Relaxed surfaces of ScB4 (P4/mbm)

Miller indices refer to the conventional cell with roughly a = 6.9 Å, c = 3.9 Å. A slab's termination, or an adsorbate's site, needn't be the most stable one. Unless it was free, the lattice is the bulk crystal's, which may come from another functional.

A (221) slab with N added as an adsorbate (64 B, 1 N and 16 Sc atoms), relaxed in RPBE with the first 47 atoms held:
81
Lattice="9.8846 0 0 4.9423 9.3104 0 0 0 23.2769" pbc="T T F"
B 4.959 3.249 6.834
B 9.868 3.249 6.834
B 3.954 1.979 6.921
B 10.873 1.979 6.921
B 12.356 6.545 6.865
Sc 2.471 4.03 7.027
B 5.543 1.773 7.22
B 9.284 1.773 7.22
B 7.413 7.054 7.197
B 4.047 6.29 7.316
B 10.78 6.29 7.316
B 5.02 4.754 7.437
B 9.806 4.754 7.437
B 2.471 1.509 7.497
Sc 5.711 8.915 7.514
Sc 9.116 8.915 7.514
B 5.962 6.234 7.552
B 8.864 6.234 7.552
Sc 7.413 3.413 7.869
B 6.579 0.999 8.26
B 8.248 0.999 8.26
B 3.893 5.291 8.812
B 10.934 5.291 8.812
B 4.893 6.737 8.84
B 9.933 6.737 8.84
Sc 12.356 7.89 8.968
B 2.471 0.688 9.052
B 5.631 5.156 9.091
B 9.196 5.156 9.091
B 5.636 0.352 9.491
B 9.191 0.352 9.491
Sc 4.284 2.831 9.496
Sc 10.544 2.831 9.496
B 12.356 4.782 9.613
B 4.94 8.061 9.748
B 9.887 8.061 9.748
B 1.064 0.155 9.823
B 3.879 0.155 9.823
Sc 7.414 7.016 9.925
B 6.541 4.423 10.388
B 8.286 4.423 10.389
Sc 7.413 1.83 10.852
B 4.94 0.786 11.029
B 9.887 0.786 11.029
B 10.948 8.692 10.954
B 13.763 8.692 10.954
B 2.471 4.064 11.164
Sc 4.273 6.028 11.277
Sc 10.549 6.028 11.285
B 5.636 8.498 11.287
B 9.19 8.493 11.284
B 5.645 3.705 11.69
B 9.176 3.703 11.686
B 12.356 8.148 11.711
Sc 2.481 0.92 11.81
B 4.909 2.119 11.919
B 9.904 2.117 11.927
B 10.927 3.542 12
B 3.909 3.557 11.988
B 8.243 7.842 12.509
B 6.575 7.863 12.53
Sc 7.409 5.45 12.92
B 6.027 2.612 13.162
B 8.794 2.618 13.185
B 12.354 7.313 13.247
B 9.77 4.101 13.343
Sc 10.662 9.249 13.262
Sc 14.041 9.239 13.255
B 5.036 4.092 13.353
B 7.411 1.747 13.549
B 4.267 2.545 13.457
B 10.542 2.547 13.49
B 5.547 7.074 13.571
B 9.28 7.069 13.551
Sc 12.353 4.868 13.732
B 3.947 6.845 13.84
B 10.877 6.847 13.843
B 4.983 5.601 13.967
B 9.844 5.602 13.966
B 1.992 1.989 14.243
N 3.288 1.809 14.291

A (221) slab with N added as an adsorbate (64 B, 1 N and 16 Sc atoms), relaxed in RPBE with the first 47 atoms held:
81
Lattice="9.8846 0 0 4.9423 9.3104 0 0 0 23.2769" pbc="T T F"
B 4.959 3.249 6.834
B 9.868 3.249 6.834
B 3.954 1.979 6.921
B 10.873 1.979 6.921
B 12.356 6.545 6.865
Sc 2.471 4.03 7.027
B 5.543 1.773 7.22
B 9.284 1.773 7.22
B 7.413 7.054 7.197
B 4.047 6.29 7.316
B 10.78 6.29 7.316
B 5.02 4.754 7.437
B 9.806 4.754 7.437
B 2.471 1.509 7.497
Sc 5.711 8.915 7.514
Sc 9.116 8.915 7.514
B 5.962 6.234 7.552
B 8.864 6.234 7.552
Sc 7.413 3.413 7.869
B 6.579 0.999 8.26
B 8.248 0.999 8.26
B 3.893 5.291 8.812
B 10.934 5.291 8.812
B 4.893 6.737 8.84
B 9.933 6.737 8.84
Sc 12.356 7.89 8.968
B 2.471 0.688 9.052
B 5.631 5.156 9.091
B 9.196 5.156 9.091
B 5.636 0.352 9.491
B 9.191 0.352 9.491
Sc 4.284 2.831 9.496
Sc 10.544 2.831 9.496
B 12.356 4.782 9.613
B 4.94 8.061 9.748
B 9.887 8.061 9.748
B 1.064 0.155 9.823
B 3.879 0.155 9.823
Sc 7.414 7.016 9.925
B 6.541 4.423 10.388
B 8.286 4.423 10.389
Sc 7.413 1.83 10.852
B 4.94 0.786 11.029
B 9.887 0.786 11.029
B 10.948 8.692 10.954
B 13.763 8.692 10.954
B 2.471 4.064 11.164
Sc 4.235 6.043 11.278
Sc 10.592 6.043 11.278
B 5.634 8.495 11.286
B 9.193 8.495 11.286
B 5.632 3.69 11.693
B 9.194 3.69 11.693
B 12.356 8.087 11.664
Sc 2.471 0.927 11.813
B 4.899 2.109 11.944
B 9.928 2.109 11.944
B 3.895 3.556 11.965
B 10.932 3.556 11.965
B 6.578 7.838 12.518
B 8.249 7.838 12.518
Sc 7.413 5.466 12.927
B 12.356 7.176 13.15
B 5.929 2.644 13.229
B 8.898 2.644 13.229
B 5.026 4.085 13.36
B 9.801 4.085 13.36
Sc 10.718 9.187 13.366
Sc 13.993 9.187 13.366
B 4.04 2.56 13.459
B 10.787 2.56 13.459
B 5.532 7.057 13.547
B 9.295 7.057 13.547
B 7.413 1.897 13.797
Sc 12.356 4.795 13.763
B 3.942 6.802 13.812
B 10.885 6.802 13.812
B 2.471 2.292 13.915
B 4.981 5.58 13.962
B 9.846 5.579 13.962
N 7.413 0.597 14.388

A (221) slab (64 B and 16 Sc atoms), relaxed in RPBE with the first 47 atoms held:
80
Lattice="9.8846 0 0 4.9423 9.3104 0 0 0 23.2769" pbc="T T F"
B 4.959 3.249 6.834
B 9.868 3.249 6.834
B 3.954 1.979 6.921
B 10.873 1.979 6.921
B 12.356 6.545 6.865
Sc 2.471 4.03 7.027
B 5.543 1.773 7.22
B 9.284 1.773 7.22
B 7.413 7.054 7.197
B 4.047 6.29 7.316
B 10.78 6.29 7.316
B 5.02 4.754 7.437
B 9.806 4.754 7.437
B 2.471 1.509 7.497
Sc 5.711 8.915 7.514
Sc 9.116 8.915 7.514
B 5.962 6.234 7.552
B 8.864 6.234 7.552
Sc 7.413 3.413 7.869
B 6.579 0.999 8.26
B 8.248 0.999 8.26
B 3.893 5.291 8.812
B 10.934 5.291 8.812
B 4.893 6.737 8.84
B 9.933 6.737 8.84
Sc 12.356 7.89 8.968
B 2.471 0.688 9.052
B 5.631 5.156 9.091
B 9.196 5.156 9.091
B 5.636 0.352 9.491
B 9.191 0.352 9.491
Sc 4.284 2.831 9.496
Sc 10.544 2.831 9.496
B 12.356 4.782 9.613
B 4.94 8.061 9.748
B 9.887 8.061 9.748
B 1.064 0.155 9.823
B 3.879 0.155 9.823
Sc 7.414 7.016 9.925
B 6.541 4.423 10.388
B 8.286 4.423 10.389
Sc 7.413 1.83 10.852
B 4.94 0.786 11.029
B 9.887 0.786 11.029
B 10.948 8.692 10.954
B 13.763 8.692 10.954
B 2.471 4.064 11.164
Sc 4.279 6.021 11.286
Sc 10.547 6.019 11.287
B 5.636 8.495 11.287
B 9.191 8.494 11.287
B 5.632 3.693 11.688
B 9.195 3.692 11.689
B 12.356 8.161 11.726
Sc 2.47 0.953 11.806
B 4.895 2.111 11.936
B 9.932 2.111 11.935
B 3.895 3.558 11.965
B 10.935 3.555 11.967
B 6.578 7.846 12.521
B 8.249 7.846 12.52
Sc 7.413 5.433 12.916
B 5.964 2.615 13.222
B 8.863 2.612 13.223
B 5.021 4.095 13.342
B 9.807 4.094 13.341
B 12.355 7.335 13.276
Sc 10.654 9.244 13.265
Sc 14.056 9.243 13.265
B 4.046 2.557 13.459
B 10.78 2.556 13.46
B 7.413 1.796 13.58
B 5.543 7.073 13.56
B 9.282 7.072 13.56
Sc 12.357 4.817 13.755
B 2.47 2.298 13.91
B 9.867 5.597 13.949
B 3.951 6.866 13.857
B 10.874 6.865 13.857
B 4.958 5.598 13.952

A (111) slab with N added as an adsorbate (96 B, 1 N and 24 Sc atoms), relaxed in RPBE with the first 78 atoms held:
121
Lattice="9.8846 0 0 0 12.6476 0 0 0 24.1499" pbc="T T F"
B 0.064 8.667 6.575
B 4.878 8.667 6.575
Sc 5.524 11 6.647
Sc 9.303 11 6.647
B 5.936 0.717 6.795
B 8.891 0.717 6.795
B 0.619 0.441 7.016
B 4.323 0.441 7.016
B 0.026 1.962 7.02
B 4.916 1.962 7.02
B 7.413 0.024 7.191
B 1.049 7.519 7.231
B 3.894 7.519 7.231
B 5.511 7.334 7.45
B 9.316 7.334 7.45
Sc 7.413 2.582 7.472
Sc 2.471 9.382 7.483
B 1.611 11.928 7.732
B 3.332 11.928 7.732
B 2.471 6.899 7.828
B 0.054 3.24 8.044
B 4.889 3.24 8.044
Sc 2.471 1.726 8.106
B 6.539 6.154 8.14
B 8.288 6.154 8.14
B 4.947 9.117 8.298
B 9.88 9.117 8.298
B 7.413 11.233 8.26
Sc 7.413 8.387 8.403
B 2.471 5.329 8.529
B 5.665 4.74 8.567
B 9.162 4.74 8.567
B 0.706 10.802 8.657
B 4.236 10.802 8.657
B 1.071 4.427 8.788
B 3.871 4.427 8.788
B 6.006 10.503 8.904
B 8.82 10.503 8.904
Sc 5.606 0.505 9.37
Sc 9.22 0.505 9.37
B 5.993 3.203 9.513
B 8.834 3.203 9.513
Sc 0.697 6.884 9.554
Sc 4.246 6.884 9.554
B 0.692 2.908 9.724
B 4.251 2.908 9.724
B 1.073 9.421 9.741
B 3.869 9.421 9.741
B 7.413 2.378 10.044
B 5.625 9.128 10.004
B 9.202 9.128 10.004
B 4.957 4.465 10.146
B 9.87 4.465 10.146
B 0.006 10.72 10.227
B 4.937 10.72 10.227
Sc 2.471 11.775 10.402
Sc 7.413 5.551 10.523
B 2.471 8.765 10.459
B 1.601 1.73 10.607
B 3.341 1.73 10.607
B 6.544 8.115 11.043
B 8.283 8.115 11.043
Sc 2.471 4.294 11.127
B 7.413 1.08 11.191
Sc 7.413 10.717 11.248
B 4.948 11.773 11.423
B 9.879 11.773 11.423
B 0.015 5.38 11.504
B 4.928 5.38 11.504
B 0.683 0.716 11.646
B 4.259 0.716 11.646
B 2.471 7.466 11.606
B 6.016 0.424 11.909
B 8.811 0.424 11.909
B 5.634 6.936 11.926
B 9.193 6.936 11.926
B 1.051 6.641 12.137
B 3.892 6.641 12.137
Sc 5.591 2.961 12.086
Sc 9.2 2.961 12.102
Sc 0.67 9.337 12.284
Sc 4.271 9.339 12.279
B 1.057 12.009 12.766
B 3.882 11.994 12.752
B 6.006 5.413 12.872
B 8.805 5.411 12.856
B 5.661 11.722 13.012
B 9.18 11.765 13.04
B 7.404 4.499 13.116
B 0.71 5.085 13.096
B 4.21 5.1 13.08
Sc 2.481 1.459 13.18
B 0.034 0.815 13.306
B 4.968 0.726 13.359
B 2.466 11.275 13.403
B 1.573 3.654 13.546
B 3.324 3.683 13.509
Sc 7.411 8.127 13.54
B 4.989 6.6 13.609
B 9.83 6.595 13.609
B 7.366 2.907 13.797
B 6.556 10.566 13.915
B 8.274 10.562 13.893
B 0.533 2.343 14.169
B 4.347 2.49 14.217
Sc 2.467 7.269 14.185
B 8.812 2.343 14.33
B 5.96 2.288 14.395
B 2.464 9.825 14.455
Sc 7.42 0.408 14.642
B 4.964 7.882 14.628
B 9.86 7.876 14.631
B 5.557 9.402 14.62
B 9.262 9.392 14.595
B 0.989 9.125 14.848
B 3.943 9.127 14.844
Sc 4.342 11.484 15.01
B 4.971 1.173 15.109
Sc 0.506 11.497 15.086
B 9.547 1.312 15.406
N 9.21 0.192 16.109

A (111) slab with N added as an adsorbate (96 B, 1 N and 24 Sc atoms), relaxed in RPBE with the first 78 atoms held:
121
Lattice="9.8846 0 0 0 12.6476 0 0 0 24.1499" pbc="T T F"
B 0.064 8.667 6.575
B 4.878 8.667 6.575
Sc 5.524 11 6.647
Sc 9.303 11 6.647
B 5.936 0.717 6.795
B 8.891 0.717 6.795
B 0.619 0.441 7.016
B 4.323 0.441 7.016
B 0.026 1.962 7.02
B 4.916 1.962 7.02
B 7.413 0.024 7.191
B 1.049 7.519 7.231
B 3.894 7.519 7.231
B 5.511 7.334 7.45
B 9.316 7.334 7.45
Sc 7.413 2.582 7.472
Sc 2.471 9.382 7.483
B 1.611 11.928 7.732
B 3.332 11.928 7.732
B 2.471 6.899 7.828
B 0.054 3.24 8.044
B 4.889 3.24 8.044
Sc 2.471 1.726 8.106
B 6.539 6.154 8.14
B 8.288 6.154 8.14
B 4.947 9.117 8.298
B 9.88 9.117 8.298
B 7.413 11.233 8.26
Sc 7.413 8.387 8.403
B 2.471 5.329 8.529
B 5.665 4.74 8.567
B 9.162 4.74 8.567
B 0.706 10.802 8.657
B 4.236 10.802 8.657
B 1.071 4.427 8.788
B 3.871 4.427 8.788
B 6.006 10.503 8.904
B 8.82 10.503 8.904
Sc 5.606 0.505 9.37
Sc 9.22 0.505 9.37
B 5.993 3.203 9.513
B 8.834 3.203 9.513
Sc 0.697 6.884 9.554
Sc 4.246 6.884 9.554
B 0.692 2.908 9.724
B 4.251 2.908 9.724
B 1.073 9.421 9.741
B 3.869 9.421 9.741
B 7.413 2.378 10.044
B 5.625 9.128 10.004
B 9.202 9.128 10.004
B 4.957 4.465 10.146
B 9.87 4.465 10.146
B 0.006 10.72 10.227
B 4.937 10.72 10.227
Sc 2.471 11.775 10.402
Sc 7.413 5.551 10.523
B 2.471 8.765 10.459
B 1.601 1.73 10.607
B 3.341 1.73 10.607
B 6.544 8.115 11.043
B 8.283 8.115 11.043
Sc 2.471 4.294 11.127
B 7.413 1.08 11.191
Sc 7.413 10.717 11.248
B 4.948 11.773 11.423
B 9.879 11.773 11.423
B 0.015 5.38 11.504
B 4.928 5.38 11.504
B 0.683 0.716 11.646
B 4.259 0.716 11.646
B 2.471 7.466 11.606
B 6.016 0.424 11.909
B 8.811 0.424 11.909
B 5.634 6.936 11.926
B 9.193 6.936 11.926
B 1.051 6.641 12.137
B 3.892 6.641 12.137
Sc 5.687 2.95 12.108
Sc 9.197 2.954 12.087
Sc 0.672 9.349 12.279
Sc 4.267 9.368 12.297
B 1.068 11.989 12.747
B 3.878 12.021 12.77
B 6.019 5.419 12.859
B 8.819 5.409 12.875
B 9.188 11.683 12.986
B 5.63 11.771 13.049
Sc 2.45 1.482 13.143
B 7.413 4.503 13.134
B 0.733 5.109 13.079
B 4.233 5.098 13.102
B 0.013 0.728 13.346
B 4.856 0.839 13.322
B 2.478 11.272 13.401
B 1.624 3.705 13.506
B 3.377 3.665 13.538
Sc 7.41 8.132 13.541
B 4.995 6.608 13.606
B 9.836 6.604 13.606
B 7.42 2.924 13.856
B 6.552 10.574 13.9
B 8.272 10.565 13.906
B 4.395 2.39 14.072
Sc 7.515 0.417 14.187
B 0.59 2.53 14.2
Sc 2.483 7.279 14.187
B 8.86 2.351 14.432
B 5.966 2.317 14.498
B 2.481 9.836 14.462
B 4.97 7.891 14.631
B 9.866 7.888 14.625
B 5.568 9.409 14.609
B 9.273 9.408 14.616
B 1.001 9.133 14.849
B 3.956 9.14 14.855
Sc 0.595 11.494 15.007
B 9.853 1.187 15.057
Sc 4.435 11.527 15.107
B 5.608 1.247 15.711
N 5.414 0.15 16.401

A (111) slab (96 B and 24 Sc atoms), relaxed in RPBE with the first 78 atoms held:
120
Lattice="9.8846 0 0 0 12.6476 0 0 0 24.1499" pbc="T T F"
B 0.064 8.667 6.575
B 4.878 8.667 6.575
Sc 5.524 11 6.647
Sc 9.303 11 6.647
B 5.936 0.717 6.795
B 8.891 0.717 6.795
B 0.619 0.441 7.016
B 4.323 0.441 7.016
B 0.026 1.962 7.02
B 4.916 1.962 7.02
B 7.413 0.024 7.191
B 1.049 7.519 7.231
B 3.894 7.519 7.231
B 5.511 7.334 7.45
B 9.316 7.334 7.45
Sc 7.413 2.582 7.472
Sc 2.471 9.382 7.483
B 1.611 11.928 7.732
B 3.332 11.928 7.732
B 2.471 6.899 7.828
B 0.054 3.24 8.044
B 4.889 3.24 8.044
Sc 2.471 1.726 8.106
B 6.539 6.154 8.14
B 8.288 6.154 8.14
B 4.947 9.117 8.298
B 9.88 9.117 8.298
B 7.413 11.233 8.26
Sc 7.413 8.387 8.403
B 2.471 5.329 8.529
B 5.665 4.74 8.567
B 9.162 4.74 8.567
B 0.706 10.802 8.657
B 4.236 10.802 8.657
B 1.071 4.427 8.788
B 3.871 4.427 8.788
B 6.006 10.503 8.904
B 8.82 10.503 8.904
Sc 5.606 0.505 9.37
Sc 9.22 0.505 9.37
B 5.993 3.203 9.513
B 8.834 3.203 9.513
Sc 0.697 6.884 9.554
Sc 4.246 6.884 9.554
B 0.692 2.908 9.724
B 4.251 2.908 9.724
B 1.073 9.421 9.741
B 3.869 9.421 9.741
B 7.413 2.378 10.044
B 5.625 9.128 10.004
B 9.202 9.128 10.004
B 4.957 4.465 10.146
B 9.87 4.465 10.146
B 0.006 10.72 10.227
B 4.937 10.72 10.227
Sc 2.471 11.775 10.402
Sc 7.413 5.551 10.523
B 2.471 8.765 10.459
B 1.601 1.73 10.607
B 3.341 1.73 10.607
B 6.544 8.115 11.043
B 8.283 8.115 11.043
Sc 2.471 4.294 11.127
B 7.413 1.08 11.191
Sc 7.413 10.717 11.248
B 4.948 11.773 11.423
B 9.879 11.773 11.423
B 0.015 5.38 11.504
B 4.928 5.38 11.504
B 0.683 0.716 11.646
B 4.259 0.716 11.646
B 2.471 7.466 11.606
B 6.016 0.424 11.909
B 8.811 0.424 11.909
B 5.634 6.936 11.926
B 9.193 6.936 11.926
B 1.051 6.641 12.137
B 3.892 6.641 12.137
Sc 5.636 2.958 12.095
Sc 9.187 2.961 12.095
Sc 0.665 9.34 12.281
Sc 4.28 9.339 12.28
B 1.065 11.99 12.746
B 3.878 11.988 12.746
B 6.013 5.417 12.862
B 8.814 5.418 12.863
B 5.647 11.689 12.993
B 9.181 11.69 12.992
B 7.414 4.516 13.12
B 0.722 5.106 13.083
B 4.219 5.104 13.082
Sc 2.47 1.459 13.248
B 0.002 0.725 13.352
B 4.937 0.725 13.352
B 2.471 11.262 13.394
B 1.595 3.692 13.506
B 3.347 3.691 13.506
Sc 7.415 8.12 13.542
B 4.995 6.604 13.607
B 9.83 6.605 13.606
B 7.412 2.942 13.82
B 6.552 10.563 13.915
B 8.275 10.565 13.915
Sc 7.411 0.463 14.167
B 0.57 2.517 14.203
B 4.372 2.515 14.203
Sc 2.47 7.263 14.178
B 5.99 2.325 14.419
B 8.837 2.324 14.416
B 2.471 9.82 14.46
B 4.969 7.88 14.634
B 9.857 7.885 14.629
B 5.563 9.402 14.632
B 9.265 9.404 14.632
B 0.995 9.128 14.856
B 3.949 9.126 14.855
Sc 0.585 11.492 15.002
Sc 4.358 11.491 15.001
B 5.002 1.181 15.073
B 9.83 1.183 15.072

A (221) slab with H added as an adsorbate (64 B, 1 H and 16 Sc atoms), relaxed in RPBE with the first 47 atoms held:
81
Lattice="9.8846 0 0 4.9423 9.3104 0 0 0 23.2769" pbc="T T F"
B 4.959 3.249 6.834
B 9.868 3.249 6.834
B 3.954 1.979 6.921
B 10.873 1.979 6.921
B 12.356 6.545 6.865
Sc 2.471 4.03 7.027
B 5.543 1.773 7.22
B 9.284 1.773 7.22
B 7.413 7.054 7.197
B 4.047 6.29 7.316
B 10.78 6.29 7.316
B 5.02 4.754 7.437
B 9.806 4.754 7.437
B 2.471 1.509 7.497
Sc 5.711 8.915 7.514
Sc 9.116 8.915 7.514
B 5.962 6.234 7.552
B 8.864 6.234 7.552
Sc 7.413 3.413 7.869
B 6.579 0.999 8.26
B 8.248 0.999 8.26
B 3.893 5.291 8.812
B 10.934 5.291 8.812
B 4.893 6.737 8.84
B 9.933 6.737 8.84
Sc 12.356 7.89 8.968
B 2.471 0.688 9.052
B 5.631 5.156 9.091
B 9.196 5.156 9.091
B 5.636 0.352 9.491
B 9.191 0.352 9.491
Sc 4.284 2.831 9.496
Sc 10.544 2.831 9.496
B 12.356 4.782 9.613
B 4.94 8.061 9.748
B 9.887 8.061 9.748
B 1.064 0.155 9.823
B 3.879 0.155 9.823
Sc 7.414 7.016 9.925
B 6.541 4.423 10.388
B 8.286 4.423 10.389
Sc 7.413 1.83 10.852
B 4.94 0.786 11.029
B 9.887 0.786 11.029
B 10.948 8.692 10.954
B 13.763 8.692 10.954
B 2.471 4.064 11.164
Sc 4.277 6.027 11.291
Sc 10.55 6.027 11.291
B 5.642 8.493 11.279
B 9.185 8.493 11.279
B 5.641 3.683 11.695
B 9.186 3.683 11.695
B 12.356 8.167 11.733
Sc 2.471 0.955 11.81
B 4.887 2.111 11.935
B 9.94 2.111 11.935
B 3.892 3.555 11.97
B 10.935 3.555 11.971
B 6.575 7.872 12.531
B 8.252 7.872 12.531
Sc 7.414 5.462 12.9
B 5.927 2.609 13.238
B 8.9 2.608 13.238
Sc 10.601 9.21 13.243
Sc 14.111 9.21 13.243
B 5.013 4.099 13.344
B 9.814 4.099 13.344
B 12.356 7.329 13.269
B 4.05 2.563 13.476
B 10.777 2.563 13.476
B 7.414 1.853 13.642
B 5.546 7.079 13.563
B 9.281 7.079 13.563
Sc 12.356 4.818 13.752
B 2.471 2.303 13.924
B 4.963 5.603 13.946
B 9.864 5.603 13.947
B 3.955 6.87 13.858
B 10.872 6.87 13.858
H 7.413 0.834 14.391

A (221) slab with H added as an adsorbate (64 B, 1 H and 16 Sc atoms), relaxed in RPBE with the first 47 atoms held:
81
Lattice="9.8846 0 0 4.9423 9.3104 0 0 0 23.2769" pbc="T T F"
B 4.959 3.249 6.834
B 9.868 3.249 6.834
B 3.954 1.979 6.921
B 10.873 1.979 6.921
B 12.356 6.545 6.865
Sc 2.471 4.03 7.027
B 5.543 1.773 7.22
B 9.284 1.773 7.22
B 7.413 7.054 7.197
B 4.047 6.29 7.316
B 10.78 6.29 7.316
B 5.02 4.754 7.437
B 9.806 4.754 7.437
B 2.471 1.509 7.497
Sc 5.711 8.915 7.514
Sc 9.116 8.915 7.514
B 5.962 6.234 7.552
B 8.864 6.234 7.552
Sc 7.413 3.413 7.869
B 6.579 0.999 8.26
B 8.248 0.999 8.26
B 3.893 5.291 8.812
B 10.934 5.291 8.812
B 4.893 6.737 8.84
B 9.933 6.737 8.84
Sc 12.356 7.89 8.968
B 2.471 0.688 9.052
B 5.631 5.156 9.091
B 9.196 5.156 9.091
B 5.636 0.352 9.491
B 9.191 0.352 9.491
Sc 4.284 2.831 9.496
Sc 10.544 2.831 9.496
B 12.356 4.782 9.613
B 4.94 8.061 9.748
B 9.887 8.061 9.748
B 1.064 0.155 9.823
B 3.879 0.155 9.823
Sc 7.414 7.016 9.925
B 6.541 4.423 10.388
B 8.286 4.423 10.389
Sc 7.413 1.83 10.852
B 4.94 0.786 11.029
B 9.887 0.786 11.029
B 10.948 8.692 10.954
B 13.763 8.692 10.954
B 2.471 4.064 11.164
Sc 4.288 6.013 11.269
Sc 10.539 6.016 11.271
B 5.639 8.493 11.286
B 9.187 8.493 11.286
B 5.621 3.683 11.688
B 9.206 3.683 11.689
B 12.356 8.168 11.732
Sc 2.471 0.948 11.812
B 4.861 2.099 11.963
B 9.966 2.099 11.962
B 3.897 3.559 11.956
B 10.929 3.56 11.956
B 6.577 7.848 12.531
B 8.249 7.848 12.53
Sc 7.413 5.404 12.924
B 5.965 2.6 13.212
B 8.862 2.601 13.213
B 12.356 7.32 13.268
Sc 10.636 9.228 13.268
Sc 14.077 9.227 13.268
B 3.975 2.551 13.437
B 10.852 2.552 13.437
B 4.991 4.047 13.37
B 9.836 4.048 13.37
B 5.544 7.037 13.548
B 9.282 7.038 13.548
B 7.414 1.792 13.581
Sc 12.355 4.783 13.754
B 3.949 6.838 13.842
B 10.878 6.838 13.842
B 4.954 5.57 13.951
B 9.872 5.571 13.951
B 2.47 2.113 14.222
H 2.469 1.587 15.313

A (221) slab with OH added as an adsorbate (64 B, 1 H, 1 O and 16 Sc atoms), relaxed in RPBE with the first 47 atoms held:
82
Lattice="9.8846 0 0 4.9423 9.3104 0 0 0 23.2769" pbc="T T F"
B 4.959 3.249 6.834
B 9.868 3.249 6.834
B 3.954 1.979 6.921
B 10.873 1.979 6.921
B 12.356 6.545 6.865
Sc 2.471 4.03 7.027
B 5.543 1.773 7.22
B 9.284 1.773 7.22
B 7.413 7.054 7.197
B 4.047 6.29 7.316
B 10.78 6.29 7.316
B 5.02 4.754 7.437
B 9.806 4.754 7.437
B 2.471 1.509 7.497
Sc 5.711 8.915 7.514
Sc 9.116 8.915 7.514
B 5.962 6.234 7.552
B 8.864 6.234 7.552
Sc 7.413 3.413 7.869
B 6.579 0.999 8.26
B 8.248 0.999 8.26
B 3.893 5.291 8.812
B 10.934 5.291 8.812
B 4.893 6.737 8.84
B 9.933 6.737 8.84
Sc 12.356 7.89 8.968
B 2.471 0.688 9.052
B 5.631 5.156 9.091
B 9.196 5.156 9.091
B 5.636 0.352 9.491
B 9.191 0.352 9.491
Sc 4.284 2.831 9.496
Sc 10.544 2.831 9.496
B 12.356 4.782 9.613
B 4.94 8.061 9.748
B 9.887 8.061 9.748
B 1.064 0.155 9.823
B 3.879 0.155 9.823
Sc 7.414 7.016 9.925
B 6.541 4.423 10.388
B 8.286 4.423 10.389
Sc 7.413 1.83 10.852
B 4.94 0.786 11.029
B 9.887 0.786 11.029
B 10.948 8.692 10.954
B 13.763 8.692 10.954
B 2.471 4.064 11.164
Sc 4.294 6.02 11.271
Sc 10.533 6.022 11.27
B 5.637 8.492 11.284
B 9.19 8.492 11.284
B 5.618 3.683 11.694
B 9.208 3.684 11.691
B 12.357 8.168 11.725
Sc 2.471 0.931 11.777
B 4.857 2.099 11.965
B 9.97 2.1 11.964
B 3.889 3.558 11.967
B 10.935 3.561 11.962
B 6.578 7.836 12.519
B 8.25 7.839 12.521
Sc 7.414 5.407 12.925
B 5.969 2.605 13.214
B 8.857 2.608 13.211
B 12.357 7.327 13.264
Sc 10.655 9.232 13.254
Sc 14.065 9.237 13.265
B 3.996 2.545 13.443
B 10.829 2.55 13.435
B 4.983 4.048 13.38
B 9.842 4.05 13.378
B 5.546 7.037 13.543
B 9.282 7.041 13.547
B 7.414 1.783 13.575
Sc 12.353 4.854 13.734
B 3.949 6.845 13.842
B 10.879 6.846 13.844
B 4.947 5.574 13.96
B 9.88 5.576 13.958
B 2.464 2.133 14.264
O 2.382 1.672 15.583
H 3.256 1.54 15.984

A (221) slab with OH added as an adsorbate (64 B, 1 H, 1 O and 16 Sc atoms), relaxed in RPBE with the first 47 atoms held:
82
Lattice="9.8846 0 0 4.9423 9.3104 0 0 0 23.2769" pbc="T T F"
B 4.959 3.249 6.834
B 9.868 3.249 6.834
B 3.954 1.979 6.921
B 10.873 1.979 6.921
B 12.356 6.545 6.865
Sc 2.471 4.03 7.027
B 5.543 1.773 7.22
B 9.284 1.773 7.22
B 7.413 7.054 7.197
B 4.047 6.29 7.316
B 10.78 6.29 7.316
B 5.02 4.754 7.437
B 9.806 4.754 7.437
B 2.471 1.509 7.497
Sc 5.711 8.915 7.514
Sc 9.116 8.915 7.514
B 5.962 6.234 7.552
B 8.864 6.234 7.552
Sc 7.413 3.413 7.869
B 6.579 0.999 8.26
B 8.248 0.999 8.26
B 3.893 5.291 8.812
B 10.934 5.291 8.812
B 4.893 6.737 8.84
B 9.933 6.737 8.84
Sc 12.356 7.89 8.968
B 2.471 0.688 9.052
B 5.631 5.156 9.091
B 9.196 5.156 9.091
B 5.636 0.352 9.491
B 9.191 0.352 9.491
Sc 4.284 2.831 9.496
Sc 10.544 2.831 9.496
B 12.356 4.782 9.613
B 4.94 8.061 9.748
B 9.887 8.061 9.748
B 1.064 0.155 9.823
B 3.879 0.155 9.823
Sc 7.414 7.016 9.925
B 6.541 4.423 10.388
B 8.286 4.423 10.389
Sc 7.413 1.83 10.852
B 4.94 0.786 11.029
B 9.887 0.786 11.029
B 10.948 8.692 10.954
B 13.763 8.692 10.954
B 2.471 4.064 11.164
Sc 4.281 6.027 11.292
Sc 10.546 6.027 11.292
B 5.642 8.491 11.279
B 9.185 8.491 11.279
B 5.641 3.682 11.695
B 9.186 3.682 11.694
B 12.356 8.188 11.745
Sc 2.471 0.958 11.82
B 4.887 2.109 11.938
B 9.94 2.11 11.938
B 3.889 3.553 11.966
B 10.939 3.553 11.966
B 6.572 7.876 12.541
B 8.255 7.876 12.54
Sc 7.413 5.449 12.89
B 5.916 2.643 13.236
B 8.911 2.643 13.236
B 12.355 7.289 13.23
B 4.994 4.113 13.332
B 9.833 4.113 13.331
Sc 10.609 9.168 13.259
Sc 14.101 9.169 13.258
B 4.046 2.566 13.478
B 10.781 2.566 13.478
B 5.546 7.076 13.575
B 9.28 7.076 13.576
B 7.414 2.014 13.738
Sc 12.356 4.802 13.741
B 2.471 2.299 13.936
B 3.949 6.854 13.851
B 10.878 6.854 13.853
B 4.964 5.601 13.957
B 9.863 5.6 13.957
O 7.413 0.775 14.644
H 7.424 0.97 15.595
